Relaxed structures from a DFT study of the I2 stacking fault on (0001) in a random wurtzite Zn0.667Mg0.333O alloy

They can include metastable forms and reference structures, such as a clean host or a free molecule. Learned potentials proposed many of the starting structures, and made any amorphous part.

The alloy (Mg24O72Zn48), relaxed in r2SCAN:
144
Lattice="9.7383 -5.6224 0 0 11.2448 0 1.6231 -0.9371 15.5786" pbc="T T T"
Zn 8.117 -4.674 0.298
Zn 6.494 -1.893 0.297
Zn 9.726 -1.888 0.29
Mg 1.61 0.934 0.284
Mg 4.871 0.932 0.276
Mg 8.133 0.933 0.28
Zn 9.747 3.746 0.287
Mg 3.255 3.76 0.28
Zn 6.497 3.762 0.291
Zn 4.894 6.545 0.3
Zn 1.619 6.559 0.297
Zn 3.251 9.367 0.292
O 4.88 0.955 2.25
O 3.243 3.747 2.247
O 8.115 -4.68 2.275
O 3.243 -1.862 2.272
O 6.491 -1.877 2.275
O 9.746 -1.878 2.27
O 1.635 0.947 2.253
O 8.114 0.935 2.251
O 6.493 3.748 2.272
O 9.732 3.752 2.269
O 1.631 6.561 2.277
O 4.859 6.565 2.275
Zn 9.752 -3.758 2.895
Zn 1.612 -0.92 2.888
Zn 4.867 -0.914 2.886
Zn 8.124 -0.939 2.896
Mg 3.258 1.881 2.875
Mg 6.503 1.875 2.878
Zn 9.736 1.87 2.882
Mg 1.633 4.685 2.865
Zn 4.863 4.683 2.882
Zn 8.108 4.692 2.895
Mg 3.242 7.516 2.873
Zn 6.484 7.489 2.899
O 3.255 1.862 4.85
O 1.618 4.692 4.842
O 3.24 7.506 4.849
O 6.496 -3.749 4.885
O 9.746 -3.749 4.881
O 1.626 -0.93 4.875
O 4.868 -0.924 4.876
O 8.126 -0.947 4.883
O 6.491 1.855 4.854
O 9.726 1.864 4.872
O 4.863 4.682 4.875
O 8.108 4.686 4.884
Zn 4.865 -2.808 5.487
Mg 8.123 -2.821 5.488
Mg 3.244 0.001 5.499
Mg 6.506 -0.014 5.486
Mg 9.745 -0.006 5.488
Zn 1.647 2.821 5.488
Zn 4.875 2.804 5.5
Zn 8.099 2.807 5.495
Zn 3.236 5.633 5.487
Zn 6.478 5.622 5.505
Zn 9.736 5.617 5.502
Zn 1.604 8.435 5.481
O 9.747 -5.615 7.497
O 4.858 -2.79 7.482
O 8.121 -2.815 7.463
O 3.249 0.011 7.472
O 6.48 -0.001 7.458
O 9.741 -0.008 7.457
O 1.646 2.814 7.479
O 4.849 2.799 7.488
O 8.101 2.793 7.489
O 3.237 5.629 7.47
O 6.483 5.616 7.498
O 1.624 8.444 7.469
Zn 8.111 -4.683 8.108
Mg 3.233 -1.856 8.093
Zn 6.508 -1.872 8.096
Zn 9.751 -1.882 8.089
Mg 1.634 0.948 8.099
Mg 4.876 0.93 8.113
Zn 8.113 0.899 8.099
Zn 6.471 3.73 8.107
Zn 9.727 3.739 8.084
Mg 3.25 3.771 8.101
Zn 1.611 6.571 8.087
Zn 4.853 6.578 8.084
O 3.248 -1.867 10.057
O 6.48 -1.879 10.073
O 9.745 -1.881 10.066
O 1.625 0.934 10.07
O 4.876 0.931 10.08
O 8.117 0.917 10.072
O 6.498 3.737 10.096
O 9.724 3.75 10.066
O 3.253 3.751 10.074
O 8.106 6.546 10.088
O 1.615 6.564 10.067
O 4.86 6.577 10.065
Mg 9.744 -5.625 10.668
Zn 8.113 -2.809 10.674
Zn 3.25 0 10.71
Zn 6.5 -0.012 10.712
Zn 9.741 -0.012 10.695
Zn 1.631 2.809 10.701
Zn 4.868 2.799 10.72
Mg 8.125 2.782 10.664
Zn 3.245 5.636 10.687
Mg 6.462 5.621 10.658
Zn 1.619 8.45 10.671
Mg 4.854 8.441 10.68
O 9.724 -5.612 12.636
O 4.876 -2.815 12.647
O 8.114 2.814 12.636
O 6.495 5.612 12.633
O 8.113 -2.819 12.655
O 3.239 0.003 12.689
O 6.499 0.007 12.693
O 9.747 0.004 12.676
O 1.622 2.802 12.673
O 4.857 2.824 12.702
O 3.252 5.625 12.665
O 1.626 8.447 12.652
Zn 6.497 -1.882 13.285
Zn 9.73 -1.882 13.273
Mg 1.599 0.927 13.267
Zn 4.865 0.94 13.306
Zn 8.132 0.961 13.301
Mg 6.502 3.749 13.262
Mg 3.221 3.76 13.277
Zn 9.733 3.76 13.264
Zn 1.641 6.58 13.274
Zn 4.886 6.557 13.28
Mg 8.101 6.554 13.258
Zn 3.262 9.359 13.285
O 1.625 0.929 15.233
O 6.496 3.745 15.23
O 9.746 3.755 15.246
O 8.119 6.554 15.228
O 3.252 -1.872 15.258
O 6.498 -1.877 15.259
O 9.733 -1.873 15.254
O 4.865 0.937 15.291
O 8.126 0.932 15.28
O 3.246 3.744 15.252
O 1.626 6.56 15.251
O 4.881 6.55 15.264

The alloy (Mg24O72Zn48), relaxed in r2SCAN:
144
Lattice="9.7383 -5.6224 0 0 11.2448 0 -1.6231 -0.9371 15.579" pbc="T T T"
Zn 8.117 -4.675 0.292
Zn 3.25 -1.879 0.296
Zn 6.492 -1.893 0.295
Mg 1.607 0.933 0.287
Mg 4.867 0.931 0.277
Mg 8.131 0.935 0.277
Zn -0.013 3.735 0.283
Mg 3.251 3.762 0.287
Zn 6.493 3.763 0.288
Zn 4.894 6.545 0.306
Zn 1.617 6.558 0.295
Zn 0.008 9.368 0.288
O 8.111 0.939 2.248
O 8.119 -4.684 2.267
O 3.247 -1.868 2.275
O 6.491 -1.877 2.274
O 1.63 0.945 2.255
O 4.872 0.954 2.252
O 0.007 3.747 2.263
O 6.484 3.748 2.269
O 3.234 3.751 2.257
O 1.628 6.559 2.274
O 4.864 6.568 2.281
O -0.006 9.373 2.269
Zn 6.5 -3.755 2.9
Zn 1.618 -0.926 2.891
Zn 4.869 -0.913 2.893
Zn 8.126 -0.938 2.88
Zn 0.006 1.875 2.891
Mg 3.249 1.882 2.877
Mg 6.497 1.875 2.873
Mg 1.62 4.69 2.876
Zn 4.858 4.686 2.887
Zn 8.101 4.686 2.888
Zn -0.004 7.489 2.88
Mg 3.236 7.507 2.875
O 6.482 1.859 4.848
O 6.497 -3.75 4.885
O 1.625 -0.926 4.877
O 4.88 -0.945 4.884
O 8.117 -0.931 4.867
O 0.013 1.867 4.875
O 3.247 1.857 4.854
O 1.625 4.687 4.854
O 4.861 4.683 4.882
O 8.116 4.69 4.875
O -0.003 7.505 4.87
O 3.259 7.501 4.854
Mg 4.875 -2.818 5.494
Zn 8.132 -2.806 5.488
Mg -0.001 -0.004 5.491
Mg 3.26 -0.011 5.487
Mg 6.499 -0.002 5.489
Zn 1.641 2.819 5.502
Zn 4.863 2.803 5.495
Zn 8.088 2.808 5.48
Zn 0.007 5.627 5.489
Zn 3.235 5.632 5.505
Zn 6.487 5.614 5.5
Zn 1.635 8.434 5.485
O 4.875 -2.814 7.466
O 8.138 -2.81 7.483
O 0.004 0.009 7.467
O 3.235 0 7.459
O 6.496 -0.007 7.458
O 1.606 2.802 7.489
O 4.858 2.792 7.487
O 8.117 2.82 7.468
O -0.005 5.627 7.474
O 3.24 5.618 7.495
O 6.501 5.629 7.496
O 1.616 8.453 7.48
Mg 8.127 -4.677 8.097
Zn 3.262 -1.87 8.098
Zn 6.507 -1.881 8.091
Mg 1.629 0.931 8.109
Zn 4.868 0.899 8.1
Zn 8.105 0.948 8.087
Zn 3.228 3.732 8.106
Zn 6.482 3.739 8.085
Mg 0.004 3.77 8.102
Zn 1.61 6.579 8.085
Zn 4.867 6.562 8.11
Mg -0.011 9.387 8.088
O 8.117 -4.69 10.069
O 3.234 -1.878 10.075
O 6.499 -1.88 10.068
O 1.63 0.931 10.077
O 4.87 0.917 10.073
O 8.108 0.941 10.067
O 3.253 3.738 10.094
O 6.478 3.749 10.066
O 0.007 3.751 10.075
O 4.86 6.546 10.089
O 1.615 6.577 10.066
O 0.003 9.377 10.053
Zn 4.867 -2.808 10.675
Zn 8.124 -2.815 10.7
Zn 0.005 -0.001 10.709
Zn 3.252 -0.011 10.712
Zn 6.495 -0.011 10.696
Zn 1.623 2.798 10.719
Mg 4.878 2.783 10.666
Zn 8.112 2.828 10.67
Zn -0.001 5.635 10.687
Mg 3.216 5.621 10.66
Mg 6.498 5.619 10.668
Mg 1.607 8.441 10.681
O 4.865 2.815 12.637
O 3.248 5.611 12.634
O 6.478 5.633 12.636
O 1.629 8.429 12.647
O 4.865 -2.819 12.656
O 8.113 -2.821 12.673
O -0.006 0.002 12.687
O 3.25 0.008 12.693
O 6.499 0.005 12.677
O 1.612 2.823 12.701
O 8.119 2.825 12.65
O 0.006 5.625 12.664
Mg 8.092 -4.696 13.265
Zn 3.249 -1.882 13.285
Zn 6.483 -1.882 13.272
Zn 1.618 0.941 13.309
Zn 4.884 0.961 13.302
Zn 8.133 0.958 13.272
Mg 3.254 3.749 13.265
Mg -0.025 3.76 13.274
Zn 6.487 3.759 13.263
Zn 1.64 6.557 13.282
Mg 4.854 6.554 13.258
Zn 0.016 9.359 13.286
O 8.117 -4.694 15.231
O 8.117 0.938 15.249
O 0 3.745 15.248
O 3.245 3.746 15.233
O 6.498 3.752 15.245
O 4.871 6.553 15.228
O 3.249 -1.877 15.259
O 6.485 -1.872 15.254
O 1.616 0.939 15.295
O 4.876 0.932 15.281
O 1.634 6.55 15.266
O 0.006 9.372 15.26

The alloy (Mg24O72Zn48), relaxed in r2SCAN:
144
Lattice="9.7383 -5.6224 0 0 11.2448 0 0 1.8741 15.5805" pbc="T T T"
Zn 6.493 -1.893 0.297
Zn 9.727 -1.888 0.286
Mg 1.605 0.933 0.282
Mg 4.87 0.93 0.273
Mg 8.136 0.932 0.275
Mg 3.253 3.758 0.287
Zn 6.494 3.759 0.292
Zn 4.895 6.543 0.302
Zn 1.622 6.559 0.292
Zn 8.114 6.57 0.291
Zn 0.007 9.366 0.288
Zn 3.25 9.364 0.291
O 4.876 0.95 2.247
O 8.122 0.931 2.245
O 6.491 -1.873 2.277
O 1.621 0.946 2.251
O 0.012 3.745 2.267
O 3.237 3.74 2.256
O 6.487 3.738 2.273
O 9.73 3.748 2.27
O 1.641 6.563 2.27
O 4.864 6.564 2.277
O 8.107 6.564 2.268
O 3.242 9.379 2.272
Zn 9.733 -3.755 2.892
Zn 4.861 -0.916 2.884
Zn 8.131 -0.942 2.888
Mg 3.249 1.862 2.874
Mg 6.506 1.859 2.874
Mg 1.628 4.696 2.871
Zn 4.859 4.684 2.886
Zn 8.101 4.692 2.886
Zn 0.009 7.482 2.88
Mg 3.248 7.514 2.877
Zn 6.487 7.497 2.901
Zn 1.613 10.324 2.882
O 1.632 4.673 4.848
O 4.876 -0.93 4.878
O 8.121 -0.935 4.877
O 0.007 1.884 4.878
O 3.25 1.891 4.851
O 6.502 1.863 4.852
O 4.864 4.671 4.877
O 8.102 4.677 4.873
O 0 7.501 4.868
O 3.246 7.5 4.855
O 6.486 7.501 4.888
O 1.619 10.32 4.871
Zn 8.115 -2.813 5.501
Zn 3.25 0.017 5.486
Mg 6.501 -0.003 5.492
Mg 1.631 2.811 5.502
Mg 4.886 2.793 5.488
Mg 8.115 2.804 5.484
Zn 0.023 5.622 5.489
Zn 3.245 5.629 5.5
Zn 6.479 5.624 5.495
Zn 9.716 5.626 5.481
Zn 1.626 8.442 5.488
Zn 4.853 8.44 5.506
O 8.126 -2.802 7.496
O 3.237 0.023 7.481
O 6.499 -0.003 7.464
O 1.629 2.822 7.474
O 4.859 2.81 7.459
O 8.117 2.803 7.454
O 0.023 5.623 7.482
O 3.225 5.614 7.488
O 6.479 5.606 7.49
O 1.616 8.44 7.473
O 4.861 8.43 7.497
O 0.001 11.256 7.471
Zn 6.49 -1.871 8.108
Zn 4.886 0.94 8.099
Zn 8.13 0.931 8.089
Mg 1.611 0.955 8.093
Mg 3.255 3.744 8.113
Zn 6.491 3.712 8.099
Mg 0.013 3.758 8.102
Zn 9.726 3.76 8.084
Zn 4.848 6.543 8.106
Mg 1.626 6.583 8.103
Zn 8.104 6.552 8.085
Zn 3.231 9.392 8.084
O 6.483 -1.887 10.089
O 1.626 0.944 10.058
O 4.857 0.933 10.076
O 8.122 0.931 10.067
O 0.002 3.745 10.073
O 3.254 3.743 10.08
O 6.494 3.729 10.073
O 9.73 3.753 10.065
O 4.875 6.549 10.094
O 1.63 6.563 10.075
O 8.101 6.561 10.067
O 3.238 9.39 10.066
Mg 8.12 -2.814 10.669
Mg 3.231 0.007 10.682
Zn 6.491 0.003 10.674
Zn 1.628 2.811 10.711
Zn 4.877 2.801 10.714
Zn 8.118 2.8 10.696
Zn 0.008 5.62 10.701
Zn 3.246 5.611 10.72
Mg 6.501 5.594 10.665
Zn 9.734 5.639 10.67
Zn 1.622 8.448 10.686
Mg 4.839 8.433 10.659
O 8.101 -2.801 12.637
O 3.253 -0.004 12.648
O 6.489 5.625 12.637
O 4.872 8.422 12.633
O 6.489 -0.008 12.655
O 9.737 -0.009 12.674
O 1.616 2.813 12.69
O 4.874 2.818 12.695
O 8.123 2.815 12.676
O 3.235 5.634 12.702
O 1.629 8.436 12.664
O 0.003 11.258 12.651
Mg 6.476 -1.88 13.258
Mg 9.714 -1.884 13.265
Zn 1.638 0.924 13.286
Zn 4.873 0.929 13.286
Zn 8.107 0.929 13.273
Zn 3.241 3.752 13.309
Zn 6.509 3.772 13.302
Mg 1.599 6.571 13.277
Mg 4.878 6.56 13.266
Zn 8.109 6.57 13.265
Zn 0.018 9.391 13.272
Zn 3.263 9.367 13.279
O 6.493 -1.879 15.228
O 9.737 -1.883 15.232
O 4.87 6.554 15.234
O 8.121 6.563 15.247
O 0.005 9.371 15.249
O 1.627 0.938 15.26
O 4.873 0.933 15.26
O 8.11 0.936 15.254
O 3.239 3.747 15.295
O 6.503 3.741 15.281
O 1.624 6.554 15.251
O 3.26 9.361 15.262

The alloy (Mg24O72Zn48), relaxed in r2SCAN:
144
Lattice="9.7383 -5.6224 0 0 11.2448 0 -1.6231 0.9371 15.5792" pbc="T T T"
Zn 8.116 -4.674 0.289
Zn 6.493 -1.89 0.307
Mg 1.605 0.935 0.297
Mg 4.868 0.935 0.285
Mg 8.135 0.933 0.287
Zn -0.013 3.738 0.287
Mg 3.248 3.763 0.286
Zn 6.495 3.762 0.289
Zn 4.893 6.545 0.298
Zn 1.619 6.556 0.295
Zn 0.01 9.365 0.285
Zn 3.249 9.366 0.289
O 3.243 -1.867 2.269
O 6.487 -1.876 2.288
O 8.119 0.938 2.261
O 1.622 0.952 2.269
O 4.871 0.963 2.262
O 0.005 3.75 2.267
O 6.49 3.747 2.269
O 3.23 3.754 2.254
O 1.639 6.558 2.273
O 4.859 6.563 2.27
O 8.112 6.56 2.264
O -0.003 9.37 2.266
Zn 1.616 -0.925 2.883
Zn 4.856 -0.91 2.883
Zn 8.126 -0.94 2.896
Zn -0.013 1.877 2.897
Mg 3.245 1.889 2.877
Mg 6.504 1.877 2.875
Mg 1.619 4.692 2.881
Zn 4.86 4.684 2.875
Zn 8.111 4.688 2.883
Zn 0.014 7.489 2.881
Mg 3.247 7.513 2.873
Zn 6.487 7.48 2.891
O 3.237 1.872 4.845
O 6.496 1.86 4.842
O 3.254 7.498 4.844
O 1.625 -0.928 4.862
O 4.87 -0.92 4.865
O 8.102 -0.932 4.875
O -0.006 1.877 4.874
O 1.618 4.685 4.853
O 4.867 4.679 4.86
O 8.121 4.679 4.863
O 0.01 7.485 4.862
O 6.485 7.491 4.866
Zn 3.25 -1.875 5.474
Mg 6.477 -1.882 5.457
Mg 1.622 0.944 5.47
Mg 8.12 0.947 5.467
Mg 4.86 0.958 5.463
Zn 3.24 3.742 5.486
Zn 6.493 3.731 5.469
Zn -0.01 3.758 5.504
Zn 4.864 6.549 5.49
Zn 1.645 6.56 5.495
Zn 8.102 6.553 5.487
Zn 0.016 9.355 5.472
O 6.501 -1.879 7.439
O 1.603 0.946 7.447
O 4.866 0.934 7.438
O 8.129 0.923 7.445
O 8.123 -4.674 7.473
O 3.244 -1.867 7.464
O 3.246 3.743 7.473
O 6.493 3.744 7.459
O 0.008 3.751 7.494
O 1.624 6.551 7.479
O 4.868 6.565 7.475
O -0.004 9.371 7.461
Zn 4.874 -2.789 8.093
Mg 8.116 -2.801 8.088
Zn 3.233 0.02 8.08
Zn 6.489 -0.001 8.071
Mg 1.632 2.807 8.096
Zn 4.874 2.798 8.086
Zn 8.114 2.791 8.075
Mg 0.003 5.624 8.105
Zn 3.253 5.616 8.102
Zn 6.503 5.622 8.077
Zn 1.618 8.43 8.078
Mg -0.006 11.237 8.079
O 8.11 -2.819 10.067
O 0.009 0.002 10.051
O 3.231 -0.004 10.067
O 6.498 -0.008 10.057
O 1.63 2.805 10.071
O 4.872 2.796 10.069
O 8.111 2.813 10.063
O 0.007 5.623 10.081
O 3.259 5.613 10.098
O 6.478 5.624 10.067
O 4.863 8.417 10.082
O 1.623 8.452 10.067
Mg 1.611 -0.931 10.697
Zn 4.864 -0.935 10.666
Zn 8.119 -0.943 10.699
Zn 0.004 1.872 10.704
Zn 3.255 1.864 10.707
Zn 6.495 1.861 10.689
Zn 1.628 4.671 10.719
Mg 4.882 4.656 10.681
Zn 8.113 4.701 10.665
Zn 0.004 7.511 10.684
Mg 3.22 7.496 10.674
Mg 6.496 7.491 10.686
O 6.477 -3.737 12.648
O 4.867 4.687 12.648
O 8.121 4.698 12.649
O 3.251 7.486 12.644
O 1.632 -0.939 12.659
O 4.865 -0.943 12.651
O 8.111 -0.947 12.672
O -0.007 1.877 12.683
O 3.251 1.883 12.691
O 6.499 1.877 12.672
O 1.612 4.695 12.702
O 0.007 7.5 12.663
Mg 8.094 -2.82 13.268
Zn 0.014 -0.009 13.288
Zn 3.254 -0.004 13.29
Zn 6.482 -0.007 13.274
Zn 1.618 2.813 13.31
Zn 4.886 2.83 13.306
Zn 8.132 2.83 13.271
Mg -0.026 5.633 13.271
Mg 3.254 5.621 13.269
Zn 6.49 5.631 13.267
Zn 1.638 8.43 13.283
Mg 4.854 8.434 13.265
O 4.871 -2.812 15.233
O 8.118 -2.818 15.234
O 8.118 2.81 15.249
O -0.002 5.619 15.245
O 3.245 5.617 15.235
O 6.5 5.626 15.248
O 0.004 0.006 15.262
O 3.252 0.001 15.265
O 6.484 0.003 15.257
O 1.615 2.812 15.299
O 4.879 2.803 15.287
O 1.633 8.425 15.264

The alloy (Mg24O72Zn48), relaxed in r2SCAN:
144
Lattice="9.7383 -5.6224 0 0 11.2448 0 0 -1.8741 15.5793" pbc="T T T"
Zn 8.117 -4.675 0.289
Zn 3.25 -1.878 0.292
Zn 6.492 -1.89 0.305
Zn 9.725 -1.886 0.286
Mg 1.607 0.935 0.297
Mg 4.868 0.934 0.287
Mg 8.135 0.935 0.285
Mg 3.25 3.761 0.286
Zn 6.496 3.762 0.289
Zn 4.892 6.544 0.299
Zn 1.619 6.557 0.294
Zn 0.011 9.367 0.286
O 8.113 -4.686 2.263
O 3.244 -1.865 2.271
O 6.486 -1.875 2.288
O 8.121 0.941 2.258
O 1.625 0.951 2.269
O 4.875 0.963 2.264
O 0.006 3.748 2.266
O 3.233 3.75 2.254
O 6.492 3.748 2.268
O 1.64 6.559 2.273
O 4.858 6.562 2.271
O 0 9.374 2.266
Zn 6.488 -3.765 2.887
Zn 9.727 -3.749 2.894
Zn 1.619 -0.924 2.89
Zn 4.857 -0.909 2.889
Zn 8.126 -0.937 2.887
Mg 3.248 1.886 2.882
Mg 6.507 1.879 2.876
Mg 1.622 4.689 2.874
Zn 4.861 4.682 2.876
Zn 8.111 4.688 2.885
Zn 0.016 7.494 2.88
Mg 3.247 7.514 2.874
O 3.242 1.866 4.85
O 6.505 1.865 4.843
O 1.621 4.678 4.846
O 3.252 7.498 4.845
O 6.484 -3.755 4.863
O 9.732 -3.75 4.872
O 1.629 -0.925 4.869
O 4.876 -0.918 4.871
O 8.104 -0.926 4.867
O 4.867 4.675 4.861
O 8.118 4.681 4.864
O 0.013 7.495 4.86
Zn 8.101 -4.688 5.486
Zn 3.257 -1.876 5.484
Mg 6.487 -1.884 5.451
Zn 9.723 -1.865 5.481
Mg 1.621 0.948 5.48
Mg 8.13 0.949 5.465
Mg 4.875 0.964 5.471
Zn 3.242 3.736 5.488
Zn 6.494 3.733 5.481
Zn 1.639 6.549 5.481
Zn 4.864 6.548 5.484
Zn 0.012 9.366 5.48
O 6.487 -1.875 7.431
O 4.865 0.933 7.449
O 8.113 0.937 7.441
O 8.119 -4.69 7.474
O 3.231 -1.866 7.473
O 1.631 0.94 7.462
O 0.007 3.737 7.471
O 3.242 3.735 7.476
O 6.489 3.75 7.47
O 1.616 6.558 7.463
O 4.861 6.562 7.468
O 0.008 9.383 7.469
Zn 4.865 -2.797 8.081
Zn 8.1 -2.805 8.075
Mg 0.009 0.011 8.087
Mg 3.254 0.005 8.097
Zn 6.492 -0.005 8.081
Zn 9.726 -0.009 8.078
Mg 1.623 2.804 8.103
Zn 4.872 2.799 8.102
Zn 8.126 2.81 8.079
Zn 3.236 5.611 8.08
Zn 6.487 5.633 8.094
Mg 1.615 8.425 8.073
O 1.631 8.436 10.048
O 9.735 -5.63 10.066
O 4.855 -2.816 10.069
O 8.117 -2.817 10.063
O 3.253 -0.004 10.071
O 6.494 -0.013 10.063
O 9.731 0.004 10.066
O 1.628 2.81 10.079
O 4.88 2.802 10.096
O 8.101 2.815 10.066
O 3.243 5.639 10.068
O 6.483 5.603 10.086
Zn 6.486 -3.749 10.669
Zn 1.628 -0.94 10.703
Zn 4.878 -0.948 10.704
Zn 8.114 -0.948 10.69
Mg 6.504 1.846 10.68
Zn 0.001 1.868 10.7
Zn 3.25 1.861 10.721
Zn 9.737 1.892 10.666
Zn 1.623 4.698 10.684
Mg 4.84 4.683 10.676
Mg 8.119 4.682 10.685
Mg 3.233 7.502 10.695
O 6.49 1.876 12.647
O 4.873 4.674 12.645
O 8.101 4.697 12.648
O 0.006 7.51 12.649
O 6.488 -3.755 12.654
O 9.734 -3.759 12.673
O 1.617 -0.934 12.682
O 4.875 -0.929 12.688
O 8.121 -0.933 12.674
O 3.235 1.884 12.703
O 1.629 4.688 12.663
O 3.254 7.494 12.657
Mg 9.718 -5.632 13.268
Zn 4.876 -2.815 13.289
Zn 8.105 -2.818 13.273
Zn 3.242 0.001 13.31
Zn 6.507 0.019 13.306
Mg 1.597 2.822 13.272
Mg 4.877 2.809 13.27
Zn 8.113 2.82 13.266
Zn 0.017 5.642 13.27
Zn 3.26 5.619 13.283
Mg 6.477 5.621 13.265
Zn 1.638 8.425 13.288
O 0.004 -0.008 15.234
O 1.622 2.807 15.247
O 4.869 2.805 15.235
O 8.124 2.815 15.247
O 0.004 5.622 15.249
O 6.494 5.621 15.234
O 4.875 -2.809 15.265
O 8.107 -2.808 15.257
O 3.239 0 15.298
O 6.501 -0.008 15.286
O 3.257 5.615 15.265
O 1.629 8.44 15.261

The alloy (Mg24O72Zn48), relaxed in r2SCAN:
144
Lattice="9.7383 -5.6224 0 0 11.2448 0 1.6231 0.9371 15.5793" pbc="T T T"
Zn 6.493 -1.891 0.304
Zn 9.726 -1.884 0.285
Mg 1.607 0.935 0.296
Mg 4.868 0.935 0.288
Mg 8.134 0.934 0.285
Zn 9.748 3.743 0.284
Mg 3.249 3.762 0.288
Zn 6.495 3.761 0.29
Zn 4.893 6.542 0.3
Zn 1.619 6.555 0.295
Zn 8.116 6.57 0.287
Zn 3.25 9.366 0.291
O 6.487 -1.878 2.286
O 9.745 -1.872 2.266
O 8.119 0.941 2.258
O 1.624 0.951 2.268
O 4.873 0.961 2.265
O 6.49 3.747 2.27
O 9.737 3.749 2.265
O 3.232 3.751 2.256
O 1.639 6.557 2.274
O 4.86 6.559 2.272
O 8.112 6.558 2.261
O 3.245 9.375 2.271
Zn 9.725 -3.746 2.889
Zn 4.858 -0.912 2.886
Zn 8.124 -0.938 2.887
Mg 3.247 1.886 2.882
Mg 6.504 1.878 2.878
Zn 9.753 1.869 2.878
Mg 1.622 4.69 2.881
Zn 4.86 4.68 2.883
Zn 8.11 4.688 2.883
Mg 3.248 7.509 2.875
Zn 6.488 7.478 2.89
Zn 1.619 10.319 2.882
O 6.498 1.862 4.846
O 3.255 7.487 4.846
O 9.728 -3.744 4.866
O 4.876 -0.928 4.868
O 8.1 -0.927 4.866
O 3.237 1.864 4.85
O 9.748 1.871 4.859
O 1.62 4.681 4.853
O 4.865 4.669 4.868
O 8.122 4.682 4.862
O 6.488 7.488 4.866
O 1.631 10.317 4.861
Mg 6.488 -1.887 5.459
Zn 9.72 -1.863 5.483
Mg 1.608 0.944 5.467
Mg 8.126 0.948 5.463
Mg 4.867 0.95 5.467
Zn 3.235 3.731 5.505
Zn 6.501 3.734 5.481
Zn 9.756 3.744 5.471
Zn 4.873 6.544 5.491
Zn 1.633 6.558 5.488
Zn 8.107 6.555 5.488
Zn 3.253 9.358 5.472
O 6.486 -1.868 7.439
O 4.848 0.947 7.447
O 8.109 0.936 7.438
O 1.636 0.954 7.443
O 9.741 -1.876 7.473
O 3.253 3.748 7.492
O 6.493 3.744 7.469
O 9.739 3.752 7.46
O 1.632 6.549 7.472
O 4.868 6.551 7.477
O 8.116 6.567 7.475
O 3.243 9.376 7.461
Zn 8.102 -2.79 8.096
Mg 3.236 -0.001 8.083
Zn 6.477 0.013 8.078
Zn 9.725 0.007 8.077
Mg 1.625 2.817 8.09
Mg 4.88 2.807 8.095
Zn 8.121 2.802 8.083
Mg 3.25 5.62 8.098
Zn 6.499 5.617 8.098
Zn 9.76 5.633 8.076
Zn 1.622 8.426 8.074
Zn 4.867 8.433 8.079
O 8.104 -2.827 10.085
O 3.254 0.004 10.053
O 6.475 -0.005 10.065
O 9.741 -0.005 10.065
O 1.618 2.803 10.068
O 4.876 2.805 10.07
O 8.118 2.797 10.067
O 3.252 5.622 10.077
O 6.504 5.614 10.095
O 9.725 5.628 10.065
O 1.618 8.438 10.065
O 4.868 8.453 10.065
Mg 9.74 -3.751 10.686
Mg 4.856 -0.931 10.698
Zn 8.108 -0.934 10.669
Zn 3.25 1.874 10.706
Zn 6.502 1.864 10.704
Zn 9.741 1.865 10.691
Zn 1.626 4.68 10.698
Zn 4.874 4.672 10.717
Mg 8.128 4.658 10.678
Zn 3.249 7.51 10.682
Mg 6.463 7.494 10.675
Zn 1.621 10.325 10.668
O 9.723 -3.736 12.649
O 8.114 4.688 12.646
O 6.496 7.485 12.644
O 4.878 -0.939 12.659
O 8.11 -0.943 12.653
O 3.24 1.878 12.684
O 6.498 1.883 12.688
O 9.745 1.879 12.675
O 1.619 4.676 12.672
O 4.859 4.695 12.7
O 3.253 7.499 12.661
O 1.629 10.322 12.651
Mg 8.099 -2.812 13.265
Zn 3.261 -0.008 13.289
Zn 6.5 -0.003 13.291
Zn 9.728 -0.006 13.273
Mg 1.602 2.803 13.268
Zn 4.865 2.814 13.31
Zn 8.131 2.831 13.306
Mg 3.222 5.633 13.271
Mg 6.5 5.62 13.269
Zn 9.735 5.631 13.267
Zn 4.883 8.429 13.284
Zn 1.641 8.453 13.27
O 8.116 -2.813 15.233
O 1.626 2.804 15.234
O 3.246 5.618 15.245
O 6.491 5.616 15.234
O 9.746 5.625 15.247
O 1.627 8.432 15.249
O 3.252 0.006 15.263
O 6.498 0.002 15.266
O 9.73 0.003 15.257
O 4.862 2.812 15.298
O 8.124 2.803 15.286
O 4.88 8.424 15.266
